Relaxed point defects in Tb2Pt2Mg (P4/mbm)

Each is one defect in a periodic cell, named by the atoms that it adds and removes. Nearby atoms may have rearranged, and its site needn't be the most stable one. Unless it was free, the lattice is the bulk crystal's, which may come from another functional.

One Tb vacancy (Mg12Pt24Tb23), relaxed in r2SCAN:
59
Lattice="7.6139 7.6139 0 -7.6139 7.6139 0 0 0 11.4152" pbc="T T T"
Tb -1.123 2.684 0
Tb -2.569 6.341 0
Tb 5.097 6.421 0
Tb -5.08 8.852 0
Tb 2.614 8.904 0
Tb -1.255 10.166 0
Tb 1.257 12.678 0
Mg 3.726 3.87 1.801
Mg 0.063 7.533 1.801
Mg 0.018 0.039 1.907
Pt 1.075 2.804 1.943
Mg -3.768 3.825 1.907
Pt -1.003 4.882 1.943
Pt -4.852 6.569 1.908
Pt 2.775 6.582 1.873
Pt -2.777 8.644 1.879
Pt 4.914 8.721 1.854
Pt 1.036 10.368 1.888
Pt -1.053 12.456 1.888
Tb -1.23 2.577 3.806
Tb 1.293 5.1 3.807
Tb -2.54 6.355 3.796
Tb 5.057 6.384 3.766
Tb -5.066 8.881 3.796
Tb 2.578 8.864 3.766
Tb -1.26 10.161 3.782
Tb 1.245 12.666 3.809
Pt 1.075 2.814 5.708
Mg 3.823 3.821 5.708
Pt -0.993 4.882 5.708
Pt -4.84 6.581 5.708
Pt 2.788 6.595 5.708
Mg 0.014 7.63 5.708
Mg 7.61 7.611 5.708
Pt -2.757 8.664 5.708
Pt 4.86 8.667 5.708
Pt 1.029 10.341 5.708
Mg 3.804 11.417 5.708
Pt -1.08 12.45 5.708
Tb -1.23 2.577 7.609
Tb 1.293 5.1 7.608
Tb -2.54 6.355 7.62
Tb 5.057 6.384 7.649
Tb -5.066 8.881 7.62
Tb 2.578 8.864 7.649
Tb -1.26 10.161 7.633
Tb 1.245 12.666 7.607
Mg 0.018 0.039 9.508
Pt 1.075 2.804 9.472
Mg -3.768 3.825 9.508
Pt -1.003 4.882 9.472
Pt -4.852 6.569 9.507
Pt 2.775 6.582 9.542
Pt -2.777 8.644 9.536
Pt 1.036 10.368 9.527
Pt -1.053 12.456 9.527
Mg 3.726 3.87 9.614
Mg 0.063 7.533 9.614
Pt 4.914 8.721 9.561
